Relaxed structures from a DFT study of Ru at the Σ5 (001) twist grain boundary in fcc Rh

They can include metastable forms and reference structures, such as a clean host or a free molecule. Learned potentials proposed many of the starting structures, and made any amorphous part.

A periodic cell (Rh149Ru), relaxed in r2SCAN with the first 20 atoms held:
150
Lattice="6.0093 6.0093 0 -6.0093 6.0093 0 -1.7949 2.9904 29.013" pbc="T T T"
Rh 1.199 3.612 0.053
Rh 1.199 9.621 0.053
Rh -1.803 6.61 1.849
Rh 4.206 6.611 1.849
Rh 0.623 1.818 2.097
Rh -0.586 4.186 2.097
Rh -4.228 5.393 2.096
Rh 1.781 5.392 2.096
Rh 0.623 7.827 2.097
Rh -3.02 9.035 2.098
Rh 2.989 9.035 2.098
Rh -0.586 10.195 2.097
Rh -1.814 4.178 28.816
Rh -4.18 5.386 28.814
Rh -3.021 7.82 28.818
Rh 2.988 7.82 28.818
Rh -5.389 9.029 28.817
Rh 0.62 9.029 28.817
Rh -1.814 10.187 28.816
Rh -4.18 11.394 28.814
Rh -1.207 2.389 3.914
Rh -2.401 4.819 3.916
Rh 3.608 4.819 3.917
Rh -0.014 6.01 3.917
Rh -3.596 7.205 3.916
Rh 2.413 7.204 3.917
Rh -1.207 8.398 3.914
Rh -0.013 12.02 3.917
Rh 1.203 3.604 3.954
Rh 1.202 9.614 3.954
Rh 0.598 1.792 5.828
Rh -0.611 4.204 5.828
Rh -4.206 5.412 5.833
Rh 1.803 5.412 5.834
Rh -1.804 6.605 5.829
Rh 4.205 6.605 5.829
Rh 0.598 7.8 5.828
Rh -2.999 9.008 5.828
Rh 3.01 9.008 5.827
Rh -0.61 10.214 5.828
Rh -1.198 2.398 7.726
Rh 1.193 3.6 7.733
Rh -2.415 4.796 7.729
Rh -0.003 6.002 7.731
Rh -3.602 7.211 7.729
Rh 2.408 7.211 7.73
Rh -1.198 8.407 7.726
Rh 1.193 9.609 7.733
Rh -2.413 10.806 7.729
Rh -0.003 12.013 7.73
Rh -0.603 4.206 9.631
Rh -4.21 5.401 9.629
Rh 1.8 5.402 9.631
Rh -1.81 6.595 9.624
Rh 4.201 6.596 9.627
Rh -5.406 7.802 9.632
Rh 0.605 7.802 9.63
Rh -3.017 9.009 9.63
Rh 2.995 9.008 9.632
Rh -0.604 10.217 9.63
Rh -1.209 2.391 11.51
Rh 1.199 3.609 11.546
Rh -2.418 4.802 11.544
Rh 0.008 5.998 11.541
Rh -3.615 7.188 11.541
Rh 2.399 7.185 11.546
Rh -1.209 8.402 11.499
Rh 1.202 9.618 11.542
Rh -2.417 10.814 11.542
Rh 0.007 12.008 11.542
Rh -0.627 4.181 13.366
Rh -1.786 6.618 13.359
Rh 4.21 6.595 13.399
Rh -5.429 7.824 13.357
Rh 0.577 7.826 13.357
Rh -2.994 8.979 13.358
Rh 3.014 8.982 13.36
Rh -0.624 10.184 13.356
Rh -4.21 5.4 13.604
Rh 1.801 5.402 13.614
Rh -1.199 2.381 15.407
Rh -1.199 8.417 15.405
Rh -4.769 7.198 15.643
Rh 1.252 7.193 15.641
Rh 2.394 9.636 15.649
Rh -3.611 9.653 15.647
Rh 0.015 10.849 15.646
Rh 0.026 4.835 15.651
Rh -2.408 5.988 15.658
Ru -2.407 12.019 15.691
Rh -1.791 4.194 17.471
Rh -4.201 5.411 17.508
Rh 1.819 5.414 17.5
Rh -0.593 6.626 17.469
Rh -2.979 7.823 17.468
Rh 3.036 7.808 17.456
Rh -5.407 9.013 17.473
Rh 0.599 9.012 17.468
Rh -1.793 10.217 17.451
Rh -0.598 12.637 17.46
Rh -1.191 2.405 19.387
Rh -0.004 4.806 19.387
Rh -2.387 6.013 19.382
Rh -4.794 7.222 19.39
Rh 1.208 7.22 19.384
Rh -1.188 8.41 19.389
Rh -3.593 9.608 19.383
Rh 2.411 9.613 19.389
Rh 0.001 10.817 19.383
Rh -2.386 12.022 19.389
Rh -1.803 4.205 21.284
Rh -4.199 5.414 21.288
Rh 1.813 5.409 21.283
Rh -0.585 6.607 21.289
Rh -2.992 7.808 21.284
Rh 3.013 7.806 21.28
Rh -5.401 9.019 21.281
Rh 0.609 9.019 21.28
Rh -1.798 10.216 21.28
Rh -0.587 12.62 21.286
Rh 0.013 4.807 23.184
Rh -2.395 6.002 23.187
Rh -4.8 7.214 23.184
Rh 1.209 7.216 23.186
Rh -7.209 8.411 23.181
Rh -1.201 8.411 23.18
Rh -3.599 9.613 23.183
Rh 2.412 9.612 23.182
Rh 0.013 10.814 23.187
Rh -2.395 12.011 23.186
Rh -1.787 4.204 25.085
Rh -4.202 5.412 25.085
Rh -0.596 6.607 25.082
Rh -2.997 7.802 25.083
Rh 3.013 7.802 25.082
Rh -5.41 9.008 25.084
Rh 0.599 9.008 25.084
Rh -1.787 10.214 25.084
Rh -4.202 11.422 25.084
Rh -0.596 12.617 25.082
Rh 0.002 4.816 26.999
Rh -2.386 6.008 26.997
Rh -4.815 7.201 26.998
Rh 1.194 7.202 26.998
Rh -7.202 8.394 26.999
Rh -1.194 8.395 26.999
Rh -3.601 9.609 26.96
Rh 2.41 9.609 26.96
Rh 0.002 10.825 26.999
Rh -2.386 12.017 26.996

A periodic cell (Rh149Ru), relaxed in r2SCAN with the first 20 atoms held:
150
Lattice="6.0093 6.0093 0 -6.0093 6.0093 0 -1.7949 2.9904 29.013" pbc="T T T"
Rh 1.199 3.612 0.053
Rh 1.199 9.621 0.053
Rh -1.803 6.61 1.849
Rh 4.206 6.611 1.849
Rh 0.623 1.818 2.097
Rh -0.586 4.186 2.097
Rh -4.228 5.393 2.096
Rh 1.781 5.392 2.096
Rh 0.623 7.827 2.097
Rh -3.02 9.035 2.098
Rh 2.989 9.035 2.098
Rh -0.586 10.195 2.097
Rh -1.814 4.178 28.816
Rh -4.18 5.386 28.814
Rh -3.021 7.82 28.818
Rh 2.988 7.82 28.818
Rh -5.389 9.029 28.817
Rh 0.62 9.029 28.817
Rh -1.814 10.187 28.816
Rh -4.18 11.394 28.814
Rh -1.205 2.392 3.914
Rh -2.4 4.822 3.918
Rh 3.61 4.822 3.916
Rh -0.012 6.012 3.916
Rh -3.595 7.207 3.914
Rh 2.415 7.207 3.916
Rh -1.205 8.4 3.915
Rh -0.012 12.023 3.918
Rh 1.205 3.607 3.955
Rh 1.204 9.616 3.954
Rh 0.6 1.796 5.828
Rh -0.607 4.21 5.83
Rh -4.201 5.416 5.832
Rh 1.805 5.417 5.835
Rh -1.8 6.612 5.827
Rh 4.208 6.61 5.83
Rh 0.601 7.807 5.83
Rh -2.997 9.014 5.827
Rh 3.014 9.013 5.829
Rh -0.607 10.219 5.829
Rh -1.196 2.405 7.73
Rh 1.195 3.603 7.73
Rh -2.406 4.809 7.726
Rh 0.003 6.012 7.733
Rh -3.597 7.219 7.731
Rh 2.411 7.218 7.726
Rh -1.199 8.417 7.722
Rh 1.198 9.616 7.736
Rh -2.41 10.814 7.731
Rh 0.006 12.018 7.727
Rh -0.598 4.216 9.632
Rh -4.205 5.411 9.63
Rh 1.809 5.422 9.639
Rh -1.8 6.605 9.626
Rh 4.197 6.608 9.632
Rh -5.399 7.813 9.631
Rh 0.619 7.809 9.639
Rh -3.009 9.021 9.632
Rh 2.994 9.006 9.642
Rh -0.599 10.227 9.632
Rh -1.215 2.402 11.501
Rh 1.209 3.621 11.544
Rh -2.414 4.818 11.54
Rh 0.034 6.015 11.544
Rh -3.606 7.201 11.541
Rh -1.201 8.413 11.504
Rh 1.21 9.618 11.54
Rh -2.417 10.841 11.543
Rh 0.017 12.022 11.543
Ru 2.411 7.202 11.562
Rh -0.62 4.195 13.357
Rh -1.778 6.629 13.361
Rh 4.225 6.632 13.36
Rh -5.422 7.842 13.36
Rh 0.594 7.84 13.353
Rh -2.984 8.995 13.359
Rh 3.027 8.998 13.352
Rh -0.62 10.202 13.358
Rh -4.208 5.41 13.602
Rh 1.808 5.424 13.581
Rh -1.205 2.399 15.404
Rh -1.211 8.408 15.414
Rh -4.787 7.187 15.649
Rh 1.218 7.188 15.649
Rh 2.371 9.622 15.65
Rh 0.014 4.824 15.653
Rh -2.422 5.979 15.651
Rh -3.631 9.625 15.652
Rh 0.01 10.832 15.655
Rh -2.422 11.99 15.654
Rh -1.805 4.185 17.467
Rh -4.21 5.4 17.507
Rh 1.798 5.402 17.509
Rh -0.608 6.616 17.469
Rh -2.996 7.809 17.472
Rh 3.013 7.809 17.468
Rh -5.424 9.004 17.47
Rh 0.583 9.001 17.473
Rh -1.805 10.196 17.471
Rh -0.607 12.627 17.469
Rh -1.204 2.397 19.386
Rh -0.013 4.799 19.384
Rh -2.399 6.005 19.383
Rh -4.812 7.212 19.385
Rh 1.197 7.211 19.386
Rh -1.203 8.406 19.387
Rh -3.606 9.601 19.384
Rh 2.404 9.6 19.383
Rh -0.011 10.809 19.384
Rh -2.398 12.015 19.384
Rh -1.81 4.2 21.282
Rh -4.208 5.402 21.285
Rh 1.801 5.402 21.285
Rh -0.597 6.604 21.287
Rh -3.006 7.799 21.282
Rh 3.004 7.799 21.282
Rh -5.411 9.012 21.282
Rh 0.599 9.013 21.282
Rh -1.81 10.21 21.282
Rh -0.597 12.613 21.287
Rh 0.005 4.801 23.186
Rh -2.403 5.997 23.186
Rh -4.809 7.21 23.186
Rh 1.201 7.211 23.186
Rh -7.218 8.406 23.182
Rh -1.208 8.406 23.181
Rh -3.606 9.607 23.183
Rh 2.403 9.608 23.183
Rh 0.005 10.81 23.186
Rh -2.403 12.006 23.186
Rh -1.793 4.201 25.084
Rh -4.208 5.409 25.084
Rh -0.601 6.604 25.082
Rh -3.002 7.798 25.083
Rh 3.007 7.798 25.083
Rh -5.415 9.004 25.084
Rh 0.594 9.005 25.084
Rh -1.793 10.21 25.084
Rh -4.208 11.419 25.084
Rh -0.601 12.613 25.082
Rh 0 4.814 26.998
Rh -2.389 6.006 26.997
Rh -4.818 7.2 26.998
Rh 1.191 7.2 26.998
Rh -7.205 8.393 26.999
Rh -1.196 8.393 26.999
Rh -3.603 9.607 26.96
Rh 2.407 9.608 26.96
Rh 0 10.823 26.999
Rh -2.389 12.016 26.997

A periodic cell (Rh149Ru), relaxed in r2SCAN with the first 20 atoms held:
150
Lattice="6.0093 6.0093 0 -6.0093 6.0093 0 -1.7949 2.9904 29.013" pbc="T T T"
Rh 1.199 3.612 0.053
Rh 1.199 9.621 0.053
Rh -1.803 6.61 1.849
Rh 4.206 6.611 1.849
Rh 0.623 1.818 2.097
Rh -0.586 4.186 2.097
Rh -4.228 5.393 2.096
Rh 1.781 5.392 2.096
Rh 0.623 7.827 2.097
Rh -3.02 9.035 2.098
Rh 2.989 9.035 2.098
Rh -0.586 10.195 2.097
Rh -1.814 4.178 28.816
Rh -4.18 5.386 28.814
Rh -3.021 7.82 28.818
Rh 2.988 7.82 28.818
Rh -5.389 9.029 28.817
Rh 0.62 9.029 28.817
Rh -1.814 10.187 28.816
Rh -4.18 11.394 28.814
Rh -1.205 2.391 3.914
Rh -2.4 4.822 3.916
Rh 3.61 4.822 3.917
Rh -0.012 6.012 3.917
Rh -3.594 7.206 3.916
Rh 2.415 7.207 3.916
Rh -1.205 8.401 3.914
Rh -0.012 12.022 3.917
Rh 1.204 3.607 3.954
Rh 1.204 9.616 3.954
Rh 0.601 1.796 5.828
Rh -0.607 4.209 5.828
Rh -4.202 5.416 5.833
Rh 1.807 5.416 5.833
Rh -1.801 6.61 5.829
Rh 4.208 6.61 5.829
Rh 0.601 7.805 5.829
Rh -2.996 9.012 5.828
Rh 3.014 9.012 5.828
Rh -0.607 10.219 5.828
Rh -1.193 2.404 7.726
Rh 1.198 3.607 7.733
Rh -2.408 4.803 7.729
Rh 0.002 6.01 7.73
Rh -3.597 7.218 7.73
Rh 2.412 7.218 7.731
Rh -1.193 8.414 7.727
Rh 1.198 9.616 7.733
Rh -2.408 10.812 7.729
Rh 0.002 12.02 7.73
Rh -0.597 4.216 9.632
Rh -4.204 5.411 9.63
Rh 1.805 5.411 9.631
Rh -1.802 6.605 9.626
Rh 4.207 6.604 9.626
Rh -5.398 7.812 9.631
Rh 0.613 7.811 9.631
Rh -3.009 9.018 9.631
Rh 3.001 9.018 9.632
Rh -0.597 10.224 9.631
Rh -1.199 2.404 11.506
Rh 1.209 3.621 11.546
Rh -2.409 4.813 11.541
Rh 0.016 6.01 11.545
Rh -3.605 7.2 11.541
Rh 2.405 7.198 11.545
Rh -1.198 8.414 11.505
Rh 1.21 9.628 11.546
Rh -2.41 10.823 11.544
Rh 0.018 12.017 11.541
Rh -0.62 4.193 13.363
Rh -1.781 6.628 13.362
Rh 4.235 6.626 13.364
Rh -5.419 7.837 13.363
Rh 0.587 7.839 13.366
Rh -2.984 8.994 13.358
Rh 3.026 8.993 13.361
Rh -0.616 10.203 13.362
Rh -4.197 5.41 13.598
Rh 1.807 5.41 13.608
Rh -1.198 2.392 15.41
Rh -1.205 8.416 15.431
Rh 0.017 4.822 15.658
Rh -2.418 5.975 15.654
Rh -4.784 7.183 15.653
Rh 1.224 7.184 15.655
Rh -3.625 9.623 15.655
Rh 2.378 9.619 15.653
Rh 0.011 10.83 15.664
Rh -2.42 11.989 15.661
Ru -1.808 10.194 17.45
Rh -1.8 4.183 17.471
Rh -4.205 5.395 17.509
Rh 1.818 5.394 17.512
Rh -0.604 6.613 17.471
Rh -2.985 7.823 17.47
Rh 3.021 7.809 17.473
Rh -5.421 9.002 17.471
Rh 0.57 9.005 17.47
Rh -0.605 12.61 17.474
Rh -1.199 2.393 19.387
Rh -0.007 4.797 19.384
Rh -2.396 6.004 19.383
Rh -4.807 7.209 19.385
Rh 1.201 7.208 19.384
Rh -1.203 8.413 19.378
Rh -3.592 9.599 19.378
Rh 2.404 9.596 19.384
Rh -0.016 10.802 19.376
Rh -2.389 11.999 19.373
Rh -1.807 4.198 21.282
Rh -4.2 5.402 21.29
Rh 1.807 5.399 21.282
Rh -0.591 6.597 21.29
Rh -3.001 7.798 21.28
Rh 3.004 7.801 21.285
Rh -5.412 9.008 21.285
Rh 0.601 9.011 21.279
Rh -1.805 10.206 21.286
Rh -0.594 12.609 21.284
Rh 0.009 4.797 23.186
Rh -2.399 5.996 23.187
Rh -4.806 7.209 23.185
Rh 1.204 7.209 23.184
Rh -7.216 8.403 23.182
Rh -1.204 8.404 23.18
Rh -3.603 9.605 23.181
Rh 2.406 9.607 23.184
Rh 0.008 10.809 23.184
Rh -2.401 12.005 23.184
Rh -1.79 4.2 25.086
Rh -4.206 5.407 25.083
Rh -0.6 6.603 25.08
Rh -3 7.797 25.083
Rh 3.011 7.797 25.081
Rh -5.413 9.004 25.083
Rh 0.596 9.003 25.084
Rh -1.791 10.209 25.084
Rh -4.206 11.418 25.084
Rh -0.599 12.611 25.082
Rh 0 4.814 26.999
Rh -2.388 6.006 26.997
Rh -4.817 7.199 26.998
Rh 1.192 7.199 26.998
Rh -7.203 8.392 26.999
Rh -1.195 8.392 26.999
Rh -3.602 9.607 26.959
Rh 2.408 9.607 26.96
Rh 0.001 10.823 26.998
Rh -2.387 12.015 26.997

A periodic cell (Rh149Ru, net moment 1.1 μB), relaxed in r2SCAN with the first 20 atoms held:
150
Lattice="6.0093 6.0093 0 -6.0093 6.0093 0 -1.7949 2.9904 29.013" pbc="T T T"
Rh 1.199 3.612 0.053
Rh 1.199 9.621 0.053
Rh -1.803 6.61 1.849
Rh 4.206 6.611 1.849
Rh 0.623 1.818 2.097
Rh -0.586 4.186 2.097
Rh -4.228 5.393 2.096
Rh 1.781 5.392 2.096
Rh 0.623 7.827 2.097
Rh -3.02 9.035 2.098
Rh 2.989 9.035 2.098
Rh -0.586 10.195 2.097
Rh -1.814 4.178 28.816
Rh -4.18 5.386 28.814
Rh -3.021 7.82 28.818
Rh 2.988 7.82 28.818
Rh -5.389 9.029 28.817
Rh 0.62 9.029 28.817
Rh -1.814 10.187 28.816
Rh -4.18 11.394 28.814
Rh -1.206 2.391 3.913
Rh -2.4 4.822 3.916
Rh 3.609 4.822 3.916
Rh -0.013 6.012 3.916
Rh -3.595 7.206 3.916
Rh 2.414 7.207 3.916
Rh -1.206 8.401 3.913
Rh -0.013 12.022 3.916
Rh 1.203 3.606 3.954
Rh 1.203 9.616 3.954
Rh 0.599 1.796 5.827
Rh -0.609 4.209 5.827
Rh -4.204 5.416 5.832
Rh 1.805 5.416 5.832
Rh -1.803 6.61 5.828
Rh 4.206 6.61 5.828
Rh 0.6 7.805 5.827
Rh -2.998 9.012 5.827
Rh 3.012 9.012 5.827
Rh -0.609 10.219 5.827
Rh -1.196 2.404 7.724
Rh 1.195 3.607 7.732
Rh -2.41 4.803 7.728
Rh 0 6.01 7.728
Rh -3.6 7.218 7.729
Rh 2.41 7.218 7.73
Rh -1.196 8.414 7.725
Rh 1.195 9.617 7.731
Rh -2.411 10.813 7.727
Rh -0.001 12.02 7.729
Rh -0.6 4.216 9.63
Rh -4.208 5.411 9.63
Rh 1.802 5.411 9.629
Rh -1.807 6.603 9.623
Rh 4.204 6.604 9.625
Rh -5.401 7.812 9.63
Rh 0.609 7.811 9.629
Rh -3.014 9.019 9.629
Rh 2.996 9.018 9.63
Rh -0.6 10.226 9.629
Rh -1.204 2.405 11.504
Rh 1.203 3.621 11.543
Rh -2.416 4.812 11.54
Rh 0.012 6.011 11.542
Rh -3.608 7.199 11.542
Rh 2.402 7.197 11.54
Rh -1.204 8.414 11.496
Rh 1.204 9.629 11.544
Rh -2.415 10.822 11.542
Rh 0.013 12.02 11.54
Rh -0.624 4.195 13.361
Rh -1.779 6.639 13.363
Rh 4.226 6.627 13.36
Rh -5.424 7.837 13.36
Rh 0.574 7.842 13.364
Rh -2.978 8.989 13.361
Rh 3.02 8.994 13.358
Rh -0.629 10.192 13.363
Rh -4.206 5.409 13.607
Rh 1.803 5.409 13.608
Rh -1.197 2.395 15.407
Ru -1.195 8.403 15.448
Rh -4.778 7.19 15.647
Rh 0.017 4.821 15.654
Rh -2.411 5.988 15.655
Rh 1.218 7.187 15.652
Rh -3.613 9.62 15.655
Rh 2.384 9.617 15.65
Rh 0.019 10.818 15.658
Rh -2.409 11.985 15.652
Rh -1.795 4.184 17.471
Rh -4.201 5.399 17.51
Rh 1.808 5.399 17.51
Rh -0.601 6.621 17.464
Rh -2.98 7.808 17.464
Rh 3.022 7.806 17.471
Rh -5.414 9 17.472
Rh 0.587 8.998 17.466
Rh -1.792 10.186 17.464
Rh -0.598 12.623 17.47
Rh -1.195 2.394 19.387
Rh -0.002 4.793 19.388
Rh -2.39 6.002 19.385
Rh -4.808 7.207 19.39
Rh 1.205 7.209 19.387
Rh -1.196 8.404 19.392
Rh -3.598 9.597 19.385
Rh 2.414 9.6 19.388
Rh -0.004 10.807 19.385
Rh -2.392 12.016 19.388
Rh -1.8 4.199 21.285
Rh -4.201 5.4 21.286
Rh 1.808 5.4 21.285
Rh -0.589 6.602 21.287
Rh -2.999 7.796 21.282
Rh 3.009 7.8 21.285
Rh -5.403 9.008 21.285
Rh 0.604 9.011 21.282
Rh -1.804 10.207 21.282
Rh -0.593 12.61 21.29
Rh 0.01 4.799 23.186
Rh -2.398 5.996 23.187
Rh -4.803 7.209 23.186
Rh 1.206 7.209 23.187
Rh -7.213 8.404 23.184
Rh -1.203 8.404 23.182
Rh -3.601 9.606 23.184
Rh 2.408 9.605 23.183
Rh 0.01 10.808 23.187
Rh -2.397 12.005 23.186
Rh -1.789 4.2 25.085
Rh -4.204 5.408 25.085
Rh -0.597 6.602 25.082
Rh -2.998 7.797 25.083
Rh 3.011 7.797 25.084
Rh -5.412 9.004 25.085
Rh 0.598 9.004 25.085
Rh -1.789 10.209 25.085
Rh -4.204 11.418 25.085
Rh -0.597 12.612 25.083
Rh 0.001 4.814 26.999
Rh -2.387 6.006 26.997
Rh -4.816 7.2 26.998
Rh 1.193 7.199 26.998
Rh -7.203 8.392 27
Rh -1.194 8.392 26.999
Rh -3.601 9.607 26.96
Rh 2.408 9.607 26.96
Rh 0.001 10.823 26.999
Rh -2.386 12.015 26.998

A slab (Rh149Ru), relaxed in r2SCAN with the first 20 atoms held:
150
Lattice="6.0093 6.0093 0 -6.0093 6.0093 0 0 0 39.71" pbc="T T F"
Rh 0.605 3.029 19.661
Rh -1.831 4.188 19.656
Rh 4.178 4.187 19.656
Rh -4.195 5.39 19.652
Rh 1.814 5.39 19.652
Rh -3.036 7.826 19.664
Rh 2.973 7.825 19.664
Rh 0.605 9.038 19.661
Rh -0.605 6.606 19.913
Rh 5.404 6.606 19.913
Rh -3.582 3.59 21.702
Rh 2.427 3.589 21.702
Rh -1.147 4.804 21.945
Rh -2.357 7.175 21.948
Rh 3.652 7.175 21.948
Rh -1.147 10.813 21.945
Rh 0.012 2.368 21.956
Rh -4.791 6.016 21.954
Rh 1.218 6.016 21.954
Rh 0.012 8.377 21.956
Rh 1.193 1.203 6.49
Rh -1.21 2.405 6.49
Rh 2.395 3.607 6.49
Rh -0.008 4.809 6.49
Rh -2.412 6.011 6.49
Rh 3.598 6.011 6.49
Rh 1.193 7.212 6.49
Rh -1.21 8.414 6.49
Rh 2.395 9.616 6.49
Rh -0.008 10.818 6.49
Rh 0.593 3.006 8.311
Rh -1.812 4.208 8.311
Rh 4.198 4.208 8.311
Rh -4.215 5.409 8.311
Rh 1.794 5.409 8.311
Rh -0.609 6.611 8.311
Rh 5.4 6.611 8.311
Rh -3.013 7.813 8.311
Rh 2.996 7.813 8.311
Rh 0.593 9.015 8.311
Rh 1.193 1.202 10.218
Rh -1.21 2.405 10.218
Rh 2.395 3.607 10.216
Rh -0.01 4.808 10.218
Rh -2.412 6.012 10.218
Rh 3.597 6.012 10.218
Rh 1.193 7.211 10.218
Rh -1.21 8.414 10.218
Rh 2.395 9.616 10.216
Rh -0.01 10.818 10.218
Rh 0.591 3.005 12.126
Rh -1.811 4.207 12.126
Rh 4.198 4.207 12.126
Rh -4.216 5.41 12.126
Rh 1.794 5.41 12.126
Rh -0.61 6.611 12.131
Rh 5.399 6.611 12.131
Rh -3.013 7.812 12.126
Rh 2.996 7.812 12.126
Rh 0.591 9.015 12.126
Rh 1.193 1.208 14.025
Rh -1.217 2.404 14.025
Rh 2.394 3.606 14.022
Rh -0.003 4.809 14.025
Rh -2.413 6.003 14.025
Rh 3.596 6.003 14.025
Rh 1.193 7.218 14.025
Rh -1.217 8.413 14.025
Rh 2.394 9.616 14.022
Rh -0.003 10.818 14.025
Rh 0.583 3.002 15.923
Rh -1.804 4.208 15.922
Rh 4.205 4.208 15.922
Rh -4.218 5.417 15.924
Rh 1.792 5.417 15.924
Rh -0.611 6.611 15.922
Rh 5.399 6.611 15.922
Rh -3.012 7.805 15.924
Rh 2.997 7.805 15.924
Rh 0.583 9.011 15.923
Rh 1.179 1.198 17.842
Rh -1.208 2.391 17.84
Rh 2.393 3.604 17.8
Rh -0.014 4.82 17.837
Rh -2.399 6.014 17.839
Rh 3.61 6.014 17.839
Rh 1.179 7.207 17.842
Rh -1.208 8.401 17.84
Rh 2.393 9.613 17.8
Rh -0.014 10.829 17.837
Rh -0.571 0.582 23.808
Rh -1.784 2.992 23.772
Rh 0.644 4.186 23.771
Rh -2.977 5.379 23.77
Rh 3.032 5.381 23.771
Rh -0.571 6.592 23.809
Rh -4.172 7.808 23.775
Rh 1.838 7.809 23.773
Rh -1.786 9.001 23.771
Rh 0.643 10.196 23.773
Rh 0.03 2.396 25.684
Rh -3.575 3.589 25.686
Rh 2.435 3.589 25.686
Rh -1.174 4.783 25.685
Rh -4.769 5.991 25.684
Rh 1.24 5.989 25.685
Rh -2.38 7.197 25.686
Rh 3.628 7.195 25.684
Rh 0.032 8.404 25.685
Rh -1.173 10.791 25.684
Rh -0.571 0.584 27.585
Rh -1.775 2.978 27.577
Rh 0.63 4.198 27.583
Rh -2.968 5.393 27.583
Rh 3.044 5.39 27.576
Rh -0.571 6.593 27.578
Rh -4.187 7.797 27.576
Rh 1.825 7.795 27.583
Rh -1.772 8.989 27.583
Rh 0.633 10.209 27.577
Rh 0.031 2.39 29.49
Rh -3.576 3.589 29.486
Rh 2.433 3.589 29.486
Rh -1.169 4.802 29.5
Rh -4.775 5.991 29.49
Rh 1.221 5.996 29.501
Rh -2.363 7.191 29.501
Rh 3.632 7.196 29.491
Rh 0.026 8.385 29.5
Rh -1.174 10.797 29.49
Rh -0.572 0.584 31.394
Rh -1.77 2.99 31.392
Rh 0.627 4.203 31.391
Rh -2.962 5.395 31.392
Rh 3.032 5.395 31.392
Ru -0.572 6.594 31.428
Rh -4.176 7.792 31.392
Rh 1.819 7.793 31.392
Rh -1.77 8.984 31.392
Rh 0.627 10.197 31.392
Rh 0.035 2.384 33.21
Rh -3.576 3.589 33.211
Rh 2.433 3.589 33.211
Rh -1.169 4.794 33.212
Rh -4.781 5.987 33.21
Rh 1.228 5.996 33.212
Rh -2.371 7.192 33.213
Rh 3.638 7.201 33.21
Rh 0.026 8.393 33.212
Rh -1.178 10.803 33.21
